Relaxed structures: Fm-3m BaS(100) on Fm-3m SrSe(100)

1 cell of BaS(100) on 1 of SrSe(100), with [01-1] along [011]; the film is strained by −2.1% and −2.1% in the plane and +1.0% along its normal. The learned potential PET-MAD placed the film on the substrate, for up to three pairs of terminations. DFT then relaxed up to 6 Å on each side of the interface, with the rest of the substrate held and the rest of the film rigid, and the same atoms of each slab alone.

The interface (6 Ba, 6 S, 6 Se and 6 Sr atoms), relaxed in r2SCAN+rVV10:
24
Lattice="4.4203 0 0 0 4.4203 0 0 0 48" pbc="T T F"
Se 0.001 0.004 6.575
Sr 2.212 2.214 6.656
Sr 0.005 0.005 9.694
Se 2.211 2.214 9.719
Se 0 0 12.83
Sr 2.21 2.21 12.83
Sr 0 0 15.955
Se 2.21 2.21 15.955
Sr 2.209 2.209 19.061
Se 4.419 4.419 19.086
Se 2.209 2.206 22.163
Sr 4.42 4.416 22.216
S 4.418 4.414 25.324
Ba 2.207 2.203 25.381
S 2.204 2.2 28.596
Ba 4.415 4.41 28.569
Ba 2.203 2.199 31.797
S 4.413 4.41 31.797
S 2.203 2.199 35.023
Ba 4.413 4.41 35.023
Ba 2.207 2.204 38.253
S 4.416 4.416 38.262
S 2.206 2.201 41.41
Ba 4.417 4.41 41.429

The strained slab of Fm-3m BaS(100) alone (6 Ba and 6 S atoms), relaxed in r2SCAN+rVV10:
12
Lattice="4.4203 0 0 0 4.4203 0 0 0 30.24" pbc="T T F"
Ba 2.206 2.199 7.101
S 4.416 4.41 7.117
S 2.201 2.202 10.269
Ba 4.411 4.411 10.276
Ba 2.2 2.196 13.507
S 4.41 4.407 13.507
S 2.2 2.196 16.733
Ba 4.41 4.407 16.733
Ba 2.204 2.201 19.963
S 4.413 4.413 19.972
S 2.203 2.199 23.12
Ba 4.414 4.407 23.139
